Relaxed structures from a DFT study of Ga on As's site in InGaAs2 (P-4m2)

They can include metastable forms and reference structures, such as a clean host or a free molecule. Learned potentials proposed many of the starting structures, and made any amorphous part.

A periodic cell (As127Ga65In64, charge -1, net moment 1 μB), relaxed in DD-r2SCAN (8% exact exchange):
256
Lattice="-16.578 0 11.8196 16.578 0 11.8196 0 16.578 -11.8196" pbc="T T T"
As -0.004 14.501 -10.226
Ga 2.067 14.504 -8.865
As -2.073 16.57 -7.503
In -0.015 12.428 -5.913
In 4.136 12.434 -5.912
In -4.146 16.572 -5.908
In 0.001 16.57 -5.913
As -0.013 6.222 -4.317
As -4.144 10.38 -4.28
As -0.013 10.357 -4.317
As 4.136 10.361 -4.32
As -8.289 14.5 -4.315
As -4.146 14.5 -4.315
As -0.003 14.5 -4.316
As 4.134 14.512 -4.324
As 8.285 14.51 -4.319
Ga 2.063 6.22 -2.96
Ga 2.063 10.358 -2.96
Ga 6.21 10.358 -2.959
Ga -10.359 14.506 -2.954
Ga -6.217 14.51 -2.951
Ga -2.076 14.506 -2.954
Ga 2.068 14.504 -2.954
Ga 6.206 14.512 -2.968
Ga -2.073 6.206 -2.939
Ga -6.217 10.387 -2.93
Ga -2.073 10.372 -2.939
As -2.072 8.289 -1.589
As 2.071 8.289 -1.594
As -2.066 12.443 -1.579
As 2.072 12.43 -1.593
As 6.202 12.443 -1.618
As -6.217 12.451 -1.568
As 10.361 16.575 -1.594
In -4.139 4.141 0.012
In 0.007 4.141 0.009
In 4.15 4.154 0.001
In -8.288 8.289 0.002
In -4.147 8.289 0.002
In 0 8.289 0.003
In 4.149 8.289 -0.003
In 8.289 8.289 0.019
In -12.441 12.437 0.009
In -8.295 12.437 0.012
In -4.139 12.437 0.012
In 0.007 12.437 0.009
In 4.15 12.424 0.001
In 8.273 12.446 -0.028
In 4.145 16.574 0.001
In 16.577 16.574 0.001
As -4.143 2.07 1.602
As 0.002 2.067 1.599
As 4.148 2.078 1.593
As -8.293 6.219 1.6
As -4.142 6.219 1.6
As 0.007 6.218 1.6
As 4.159 6.223 1.601
As 8.291 6.181 1.56
As -12.442 10.36 1.6
As -8.293 10.359 1.6
As -4.142 10.359 1.6
As 0.007 10.36 1.6
As 4.159 10.355 1.601
As 8.291 10.398 1.56
As 12.43 10.398 1.56
As -12.437 14.511 1.599
As -8.292 14.508 1.602
As -4.143 14.508 1.602
As 0.002 14.511 1.599
As 4.148 14.501 1.593
As 8.291 14.509 1.587
As 12.431 14.509 1.587
Ga 6.252 6.229 2.947
Ga 6.252 10.349 2.947
Ga 14.469 10.349 2.947
Ga -6.217 2.085 2.961
Ga -2.071 2.067 2.961
Ga 2.077 2.074 2.955
Ga 6.224 2.081 2.953
Ga -10.367 6.217 2.958
Ga -6.217 6.221 2.958
Ga -2.067 6.217 2.958
Ga 2.086 6.221 2.954
Ga 10.361 6.22 2.969
Ga -10.367 10.361 2.958
Ga -6.217 10.357 2.958
Ga -2.067 10.361 2.958
Ga 2.086 10.357 2.954
Ga 10.361 10.358 2.969
Ga -10.364 14.511 2.961
Ga -6.217 14.493 2.961
Ga -2.071 14.511 2.96
Ga 2.077 14.504 2.955
Ga 6.224 14.497 2.953
Ga 10.361 14.532 2.96
Ga 14.497 14.497 2.953
Ga 10.361 8.289 4.175
As 2.072 0 4.312
As -2.069 4.143 4.317
As 2.081 4.146 4.315
As -6.217 4.154 4.32
As 6.229 4.152 4.314
As -10.377 8.289 4.32
As -6.217 8.289 4.321
As -2.058 8.289 4.32
As 2.111 8.289 4.321
As 6.33 8.289 4.336
As -14.515 12.432 4.315
As -10.366 12.435 4.317
As -6.217 12.424 4.32
As -2.069 12.435 4.317
As 2.081 12.432 4.315
As 6.229 12.426 4.314
As 14.493 12.426 4.314
As 10.361 12.47 4.287
As -6.217 16.556 4.317
As 6.216 16.57 4.316
In 4.142 0.008 5.906
In 8.289 0.006 5.911
In -8.293 4.145 5.912
In -4.142 4.144 5.912
In 0.008 4.144 5.907
In 4.159 4.15 5.907
In 8.311 4.153 5.903
In 12.411 4.153 5.903
In -12.462 8.289 5.905
In -8.297 8.289 5.911
In -4.137 8.289 5.911
In 0.027 8.289 5.905
In 4.218 8.289 5.894
In 16.503 8.289 5.894
In -8.293 12.434 5.912
In -4.142 12.434 5.912
In 0.008 12.434 5.907
In 4.159 12.428 5.906
In 8.311 12.425 5.903
In 12.41 12.425 5.903
In 4.142 16.57 5.906
In 8.289 16.572 5.911
In 8.461 8.289 5.98
In 12.26 8.289 5.98
As -12.444 2.066 7.495
As -8.293 2.068 7.5
As -4.142 2.068 7.5
As 0.009 2.066 7.495
As 4.146 2.078 7.504
As 8.289 2.078 7.505
As 12.432 2.079 7.505
As -12.442 6.218 7.5
As -8.291 6.217 7.504
As -4.143 6.217 7.504
As 0.008 6.218 7.5
As 4.156 6.222 7.502
As 8.287 6.198 7.539
As 12.434 6.198 7.539
As -8.291 10.361 7.504
As -4.143 10.361 7.504
As 0.008 10.361 7.5
As 4.156 10.356 7.502
As 8.287 10.38 7.539
As -4.142 14.51 7.5
As 0.009 14.512 7.495
As 4.146 14.5 7.504
Ga -14.51 2.074 8.865
Ga -10.372 2.066 8.852
Ga -6.217 2.073 8.859
Ga -2.063 2.066 8.852
Ga 2.075 2.074 8.865
Ga 6.219 2.073 8.866
Ga 10.361 2.068 8.868
Ga 14.503 2.072 8.866
Ga -10.368 6.22 8.86
Ga -6.217 6.221 8.869
Ga -2.067 6.22 8.86
Ga 2.081 6.22 8.86
Ga 6.217 6.206 8.88
Ga 10.361 6.192 8.889
Ga -6.217 10.357 8.869
Ga -2.067 10.358 8.86
Ga 2.081 10.358 8.86
Ga 6.217 10.372 8.88
Ga -6.217 14.505 8.859
Ga -2.063 14.512 8.852
Ga 2.075 14.504 8.865
As -10.364 0 10.223
As -6.217 0.003 10.226
As -2.071 0 10.223
As 2.072 0 10.226
As 6.214 0 10.223
As -14.505 4.148 10.226
As -10.376 4.135 10.202
As -6.217 4.139 10.215
As -2.059 4.135 10.202
As 2.071 4.148 10.226
As 6.209 4.135 10.241
As 14.512 4.135 10.241
As -10.357 8.289 10.223
As -6.217 8.289 10.232
As -2.078 8.289 10.223
As 2.072 8.289 10.226
As 6.216 8.289 10.231
As 10.361 8.289 10.229
As -6.217 12.439 10.215
As -2.059 12.443 10.202
As 2.071 12.43 10.226
As 6.209 12.443 10.241
As 10.361 4.127 10.251
In -12.433 0.004 11.82
In -8.292 -0.001 11.82
In -4.143 -0.001 11.82
In -0.001 0.004 11.82
In 8.286 0.001 11.82
In 12.435 0.001 11.82
In -8.305 4.132 11.792
In -4.129 4.133 11.792
In 4.137 4.141 11.829
In 8.282 4.141 11.832
In -0.006 4.154 11.82
In -4.145 8.289 11.838
In -0.006 8.289 11.817
In 4.144 8.289 11.822
In -4.129 12.446 11.792
In -0.006 12.424 11.82
As -8.287 2.069 13.407
As -4.147 2.069 13.407
As -0.004 2.078 13.413
As 4.141 2.067 13.419
As 8.286 2.07 13.421
As -4.148 6.181 13.38
As -0.015 6.224 13.42
As 4.136 6.218 13.419
As -0.015 10.355 13.42
Ga -6.217 2.046 14.779
Ga -2.081 2.081 14.773
Ga 2.067 2.074 14.774
Ga 6.214 2.067 14.78
Ga -2.109 6.229 14.766
Ga 2.057 6.221 14.774
Ga 2.057 10.357 14.774
As -10.362 0.008 16.136
As -2.073 0.008 16.136
As 2.072 0 16.131
As 10.361 0.022 16.137
As -6.217 4.108 16.107
As 2.063 4.146 16.135
As 6.212 4.143 16.137
As -2.085 4.152 16.133
As 2.032 8.289 16.141
As -2.187 8.289 16.156
In -4.146 0.006 17.731
In 0.001 0.008 17.726
In -0.015 4.15 17.726
In 4.136 4.144 17.727
As -0.003 2.078 19.324
As -2.071 0 22.042
As 2.072 0 22.045

A periodic cell (As127Ga65In64), relaxed in r2SCAN:
256
Lattice="-16.6121 0 11.8449 16.6121 0 11.8449 0 16.6121 -11.8449" pbc="T T T"
As -0.004 14.529 -10.251
Ga 2.071 14.534 -8.887
As -2.074 16.602 -7.521
In -0.017 12.457 -5.927
In 4.14 12.462 -5.927
In -4.152 16.605 -5.925
In 0.004 16.602 -5.926
As -0.024 6.234 -4.329
As -4.17 10.433 -4.269
As -0.024 10.378 -4.329
As 4.137 10.382 -4.333
As -8.305 14.533 -4.318
As -4.155 14.533 -4.318
As -0.002 14.529 -4.322
As 4.141 14.543 -4.335
As 8.3 14.542 -4.333
Ga 2.066 6.236 -2.967
Ga 2.066 10.376 -2.967
Ga -10.383 14.533 -2.959
Ga -6.23 14.542 -2.953
Ga -2.077 14.533 -2.959
Ga 2.075 14.532 -2.959
Ga 6.217 14.546 -2.98
Ga -2.072 6.223 -2.935
Ga -6.23 10.428 -2.894
Ga -2.072 10.389 -2.935
As -2.079 8.306 -1.585
As 2.075 8.306 -1.597
As -2.073 12.465 -1.58
As 2.078 12.45 -1.597
As 6.211 12.469 -1.631
As -10.386 16.61 -1.603
As -2.074 16.61 -1.603
As 10.382 16.608 -1.6
As -6.23 12.493 -1.546
In 8.293 12.491 -0.051
In -4.141 4.148 0.028
In 0.01 4.153 0.011
In 4.164 4.167 0.002
In -8.305 8.306 0.016
In -4.155 8.306 0.016
In 0.005 8.306 0.008
In 4.163 8.306 -0.005
In 4.164 12.446 0.002
In -12.47 12.459 0.011
In -8.319 12.464 0.028
In -4.141 12.464 0.028
In 0.01 12.459 0.011
In -8.31 16.606 -0.004
In -4.15 16.606 -0.004
In 4.152 16.609 -0.001
As 8.316 6.184 1.534
As 8.316 10.429 1.534
As 12.448 10.429 1.534
As -4.149 2.07 1.612
As 0.003 2.072 1.601
As 4.156 2.083 1.594
As -8.315 6.233 1.615
As -4.145 6.233 1.615
As 0.022 6.233 1.61
As 4.191 6.243 1.612
As -12.482 10.38 1.61
As -8.315 10.38 1.615
As -4.145 10.38 1.615
As 0.022 10.38 1.61
As 4.191 10.369 1.612
As -12.463 14.54 1.601
As -8.312 14.542 1.612
As -4.149 14.542 1.612
As 0.003 14.54 1.601
As 4.156 14.529 1.594
As 8.306 14.542 1.585
As 12.458 14.542 1.585
Ga 6.298 6.228 2.95
Ga 6.298 10.384 2.95
Ga 10.382 10.44 2.931
Ga 14.466 10.384 2.95
Ga -6.23 2.089 2.968
Ga -2.071 2.069 2.968
Ga 2.081 2.078 2.958
Ga -6.23 6.233 2.97
Ga -2.06 6.23 2.969
Ga 2.11 6.234 2.965
Ga -10.4 10.382 2.969
Ga -6.23 10.379 2.97
Ga -2.06 10.382 2.969
Ga 2.11 10.379 2.965
Ga -10.389 14.543 2.968
Ga -6.23 14.524 2.968
Ga -2.071 14.543 2.968
Ga 2.081 14.534 2.958
Ga 6.236 14.531 2.953
Ga 14.528 14.531 2.953
Ga 10.382 14.574 2.952
Ga 10.382 8.306 4.042
As 2.076 0 4.317
As -2.068 4.15 4.325
As -6.23 4.16 4.328
As 2.09 4.154 4.322
As 6.244 4.156 4.32
As -10.424 8.306 4.332
As -6.23 8.306 4.332
As -2.036 8.306 4.332
As 2.177 8.306 4.336
As 6.48 8.306 4.34
As 14.284 8.306 4.34
As -14.55 12.458 4.322
As -10.392 12.463 4.325
As -6.23 12.452 4.328
As -2.068 12.462 4.325
As 2.09 12.458 4.322
As 6.245 12.456 4.32
As 10.382 12.51 4.293
As 14.52 12.456 4.32
As -6.23 16.591 4.325
As 6.226 16.602 4.324
In 4.148 0.01 5.919
In 8.304 0.007 5.92
In 8.327 4.143 5.91
In -8.312 4.15 5.919
In -4.148 4.15 5.919
In 0.012 4.15 5.918
In 4.169 4.155 5.918
In -12.526 8.306 5.916
In -8.326 8.306 5.917
In -4.134 8.306 5.917
In 0.066 8.306 5.916
In 4.31 8.306 5.91
In 16.455 8.306 5.91
In -8.312 12.462 5.919
In -4.148 12.462 5.919
In 0.012 12.462 5.918
In 4.169 12.457 5.918
In 8.327 12.469 5.91
In 12.437 12.469 5.91
In 4.148 16.602 5.919
In 8.304 16.605 5.92
In 8.57 8.306 6.098
In 12.195 8.306 6.098
As -12.471 2.069 7.51
As -8.312 2.071 7.512
As -4.148 2.071 7.512
As 0.011 2.069 7.51
As 4.154 2.084 7.523
As 8.307 2.079 7.526
As 12.457 2.079 7.526
As -12.475 6.23 7.512
As -8.312 6.229 7.512
As -4.148 6.229 7.512
As 0.015 6.23 7.512
As 4.176 6.234 7.516
As -8.312 10.383 7.512
As -4.148 10.383 7.512
As 0.015 10.382 7.512
As 4.177 10.378 7.516
As -4.148 14.542 7.512
As 0.011 14.543 7.51
As 4.154 14.529 7.523
As 8.322 6.179 7.575
As 12.442 6.179 7.575
As 8.322 10.433 7.575
Ga -14.537 2.08 8.886
Ga -10.395 2.066 8.865
Ga -6.23 2.07 8.866
Ga -2.065 2.066 8.865
Ga 2.077 2.08 8.886
Ga 6.229 2.079 8.886
Ga 10.382 2.071 8.892
Ga 14.535 2.079 8.886
Ga -10.391 6.232 8.87
Ga -6.23 6.231 8.871
Ga -2.069 6.232 8.87
Ga 2.086 6.236 8.878
Ga 6.224 6.223 8.91
Ga -10.391 10.38 8.87
Ga -6.23 10.381 8.871
Ga -2.069 10.38 8.87
Ga 2.086 10.376 8.878
Ga 6.224 10.389 8.91
Ga -6.23 14.542 8.866
Ga -2.065 14.546 8.865
Ga 2.077 14.532 8.886
Ga 10.382 6.184 8.951
As -6.23 0.005 10.245
As 2.076 0 10.245
As 6.226 0.002 10.242
As -10.401 4.143 10.214
As -6.23 4.143 10.215
As -2.059 4.143 10.214
As -14.534 4.162 10.248
As 2.074 4.162 10.248
As -10.38 8.306 10.235
As -6.23 8.306 10.232
As -2.08 8.306 10.235
As 2.077 8.306 10.248
As -6.23 12.47 10.215
As -2.059 12.469 10.214
As 2.074 12.45 10.248
As 6.225 4.147 10.265
As 10.382 4.119 10.299
As 14.539 4.147 10.265
As 6.231 8.306 10.26
As 10.382 8.306 10.262
As 6.225 12.465 10.265
In -12.46 0.003 11.843
In 0 0.003 11.843
In 8.302 0.006 11.84
In 12.462 0.006 11.84
In -8.319 4.121 11.794
In -4.141 4.121 11.794
In -0.012 4.167 11.847
In -8.302 8.306 11.84
In -4.158 8.306 11.84
In -0.011 8.306 11.84
In -0.012 12.446 11.847
In -4.141 12.491 11.794
In 0 16.609 11.843
In 8.293 4.148 11.873
In 4.142 4.153 11.856
In 4.147 8.306 11.853
As -8.306 2.071 13.43
As -4.154 2.071 13.43
As -0.004 2.083 13.439
As 4.149 2.072 13.446
As -4.164 6.184 13.379
As 8.301 2.07 13.457
As -0.039 6.243 13.457
As 4.13 6.233 13.455
As -0.039 10.369 13.457
Ga -6.23 2.038 14.797
Ga -10.376 2.081 14.798
Ga -2.084 2.081 14.798
Ga 2.071 2.078 14.803
Ga 6.223 2.069 14.813
Ga -6.23 6.173 14.776
Ga -2.146 6.228 14.795
Ga 2.042 6.234 14.81
Ga 6.212 6.23 14.814
Ga 2.042 10.379 14.81
As -6.23 4.102 16.138
As -10.386 0.01 16.169
As -2.074 0.01 16.169
As 2.076 0 16.162
As 10.382 0.021 16.17
As 6.22 4.15 16.17
As -2.092 4.156 16.165
As 2.062 4.154 16.167
As 1.975 8.306 16.181
In -4.152 0.007 17.765
In 0.004 0.01 17.764
In -4.175 4.143 17.755
In -0.017 4.155 17.763
In 4.14 4.15 17.763
As -0.002 2.084 19.368
As -2.074 0.002 22.086
As 2.076 0 22.09

A periodic cell (As127Ga65In64, charge -1, net moment 1 μB), relaxed in r2SCAN:
256
Lattice="-16.6121 0 11.8449 16.6121 0 11.8449 0 16.6121 -11.8449" pbc="T T T"
As -0.004 14.531 -10.247
Ga 2.071 14.534 -8.884
As -2.077 16.605 -7.52
In -0.015 12.454 -5.926
In 4.144 12.46 -5.925
In -4.154 16.606 -5.921
In 0.001 16.605 -5.926
As -0.013 6.234 -4.326
As -4.152 10.4 -4.29
As -0.013 10.378 -4.326
As 4.144 10.382 -4.328
As -8.306 14.529 -4.323
As -4.155 14.529 -4.323
As -0.003 14.53 -4.324
As 4.143 14.542 -4.333
As 8.302 14.539 -4.327
Ga 2.067 6.233 -2.966
Ga 2.067 10.38 -2.966
Ga 6.223 10.379 -2.965
Ga -10.38 14.536 -2.96
Ga -6.23 14.54 -2.958
Ga -2.08 14.536 -2.96
Ga 2.072 14.534 -2.961
Ga 6.219 14.541 -2.974
Ga -2.078 6.219 -2.946
Ga -6.23 10.408 -2.938
Ga -2.078 10.393 -2.946
As -2.077 8.306 -1.594
As 2.075 8.306 -1.598
As -6.23 12.477 -1.573
As -2.07 12.469 -1.584
As 2.077 12.456 -1.598
As 6.216 12.468 -1.622
As 10.382 16.609 -1.598
In -4.148 4.149 0.012
In 0.006 4.149 0.009
In 4.158 4.162 0.001
In -8.304 8.306 0.001
In -4.156 8.306 0.001
In -0.001 8.306 0.002
In 4.157 8.306 -0.003
In 8.305 8.306 0.019
In -12.467 12.463 0.009
In -8.312 12.463 0.012
In -4.148 12.463 0.012
In 0.006 12.463 0.009
In 4.158 12.45 0.001
In 8.29 12.47 -0.027
In 4.153 16.608 0.001
In 16.611 16.608 0.001
As -4.151 2.074 1.606
As 0.002 2.072 1.604
As 4.156 2.082 1.598
As -8.309 6.232 1.604
As -4.151 6.232 1.604
As 0.007 6.23 1.604
As 4.167 6.236 1.605
As 8.309 6.194 1.566
As -12.467 10.382 1.604
As -8.309 10.381 1.604
As -4.151 10.381 1.604
As 0.007 10.382 1.604
As 4.167 10.376 1.605
As 8.309 10.418 1.566
As 12.455 10.418 1.566
As -12.463 14.541 1.604
As -8.309 14.538 1.606
As -4.151 14.538 1.606
As 0.002 14.541 1.604
As 4.156 14.53 1.598
As 8.308 14.538 1.592
As 12.456 14.538 1.592
Ga -6.23 2.089 2.967
Ga -2.075 2.071 2.967
Ga 2.081 2.078 2.961
Ga 6.237 2.086 2.96
Ga -10.388 6.23 2.964
Ga -6.23 6.234 2.964
Ga -2.072 6.23 2.964
Ga 2.09 6.233 2.96
Ga 6.263 6.241 2.953
Ga 10.382 6.235 2.978
Ga -10.388 10.383 2.964
Ga -6.23 10.378 2.964
Ga -2.072 10.382 2.964
Ga 2.09 10.379 2.96
Ga 6.263 10.371 2.953
Ga 10.382 10.377 2.978
Ga 14.5 10.371 2.953
Ga -10.385 14.541 2.967
Ga -6.23 14.523 2.967
Ga -2.075 14.541 2.967
Ga 2.081 14.534 2.961
Ga 6.237 14.527 2.96
Ga 14.527 14.527 2.96
Ga 10.382 14.562 2.967
Ga 10.382 8.306 4.186
As 2.076 0 4.32
As -6.23 4.163 4.328
As -2.073 4.152 4.326
As 2.085 4.155 4.323
As 6.242 4.161 4.322
As -10.398 8.306 4.328
As -6.23 8.306 4.329
As -2.063 8.306 4.328
As 2.115 8.306 4.329
As 6.341 8.306 4.344
As -6.23 12.45 4.328
As -14.545 12.457 4.323
As -10.387 12.461 4.326
As -2.073 12.461 4.326
As 2.085 12.457 4.323
As 6.242 12.451 4.322
As 10.382 12.494 4.296
As 14.522 12.451 4.322
As -6.23 16.59 4.326
As 6.229 16.605 4.324
In 4.15 0.008 5.919
In 8.306 0.006 5.924
In -8.31 4.153 5.924
In -4.151 4.153 5.924
In 0.008 4.152 5.92
In 4.167 4.158 5.919
In 8.328 4.162 5.916
In 12.436 4.162 5.916
In -12.487 8.306 5.918
In -8.314 8.306 5.923
In -4.146 8.306 5.923
In 0.027 8.306 5.918
In 4.225 8.306 5.907
In 16.539 8.306 5.907
In -8.31 12.459 5.924
In -4.151 12.459 5.924
In 0.008 12.46 5.92
In 4.167 12.454 5.919
In 8.328 12.45 5.916
In 12.436 12.45 5.916
In 4.15 16.604 5.919
In 8.306 16.606 5.924
In 8.479 8.306 5.988
In 12.285 8.306 5.988
As -12.47 2.071 7.512
As -8.31 2.073 7.518
As -4.15 2.073 7.518
As 0.009 2.071 7.512
As 4.155 2.082 7.521
As 8.307 2.083 7.522
As 12.457 2.083 7.522
As -12.468 6.23 7.517
As -8.308 6.23 7.521
As -4.152 6.23 7.521
As 0.008 6.23 7.517
As 4.165 6.234 7.519
As -8.308 10.382 7.521
As -4.152 10.382 7.521
As 0.008 10.382 7.517
As 4.165 10.378 7.519
As -4.15 14.539 7.518
As 0.009 14.542 7.512
As 4.155 14.53 7.521
As 8.304 6.213 7.555
As 12.46 6.213 7.555
As 8.304 10.4 7.555
Ga -14.54 2.078 8.884
Ga -10.393 2.071 8.871
Ga -6.23 2.078 8.879
Ga -2.067 2.071 8.871
Ga 2.079 2.078 8.884
Ga 6.232 2.076 8.885
Ga 10.382 2.072 8.887
Ga 14.532 2.076 8.885
Ga -10.389 6.233 8.879
Ga -6.23 6.234 8.889
Ga -2.071 6.233 8.879
Ga 2.085 6.233 8.879
Ga 6.23 6.219 8.899
Ga 10.382 6.205 8.907
Ga -6.23 10.378 8.889
Ga -2.071 10.379 8.879
Ga 2.085 10.38 8.879
Ga 6.23 10.393 8.899
Ga -6.23 14.534 8.879
Ga -2.067 14.541 8.871
Ga 2.079 14.534 8.884
As -10.385 0 10.244
As -6.23 0.003 10.247
As -2.076 0 10.244
As 2.076 0 10.246
As 6.227 0 10.244
As -10.397 4.144 10.223
As -6.23 4.148 10.237
As -2.064 4.144 10.223
As -14.535 4.157 10.247
As 2.075 4.157 10.247
As -10.378 8.306 10.244
As -2.083 8.306 10.244
As 2.077 8.306 10.246
As 10.382 8.306 10.249
As -6.23 12.464 10.237
As -2.064 12.468 10.223
As 2.075 12.456 10.247
As 6.222 4.144 10.261
As 10.382 4.136 10.272
As 14.542 4.144 10.261
As -6.23 8.306 10.254
As 6.229 8.306 10.251
As 6.222 12.468 10.261
In -12.459 0.004 11.846
In -8.309 0 11.845
In -4.152 0 11.845
In -0.001 0.004 11.846
In 8.303 0.001 11.845
In 12.461 0.001 11.845
In -8.323 4.142 11.818
In -4.138 4.142 11.818
In -0.006 4.162 11.845
In -0.006 8.306 11.842
In 4.153 8.306 11.847
In -4.138 12.47 11.818
In -0.006 12.45 11.845
In 4.145 4.149 11.854
In 8.3 4.149 11.857
In -4.154 8.306 11.864
As -8.304 2.074 13.437
As -4.156 2.074 13.437
As -0.004 2.082 13.443
As 4.149 2.072 13.449
As -4.157 6.194 13.411
As -0.015 6.236 13.45
As 4.145 6.23 13.449
As -0.015 10.376 13.45
As 8.303 2.074 13.451
Ga -6.23 2.05 14.812
Ga -2.085 2.086 14.805
Ga 2.071 2.078 14.806
Ga 6.227 2.071 14.812
Ga -2.112 6.241 14.798
Ga 2.062 6.233 14.805
Ga 2.062 10.379 14.805
As -6.23 4.118 16.141
As -10.383 0.008 16.169
As -2.077 0.008 16.169
As 2.076 0 16.165
As 10.382 0.022 16.171
As -2.09 4.161 16.167
As 2.067 4.155 16.168
As 6.225 4.152 16.17
As -2.189 8.306 16.189
As 2.037 8.306 16.174
In -4.154 0.006 17.769
In 0.001 0.008 17.764
In -0.015 4.158 17.764
In 4.144 4.152 17.765
As -0.003 2.082 19.366
As -2.076 0 22.088
As 2.076 0 22.091
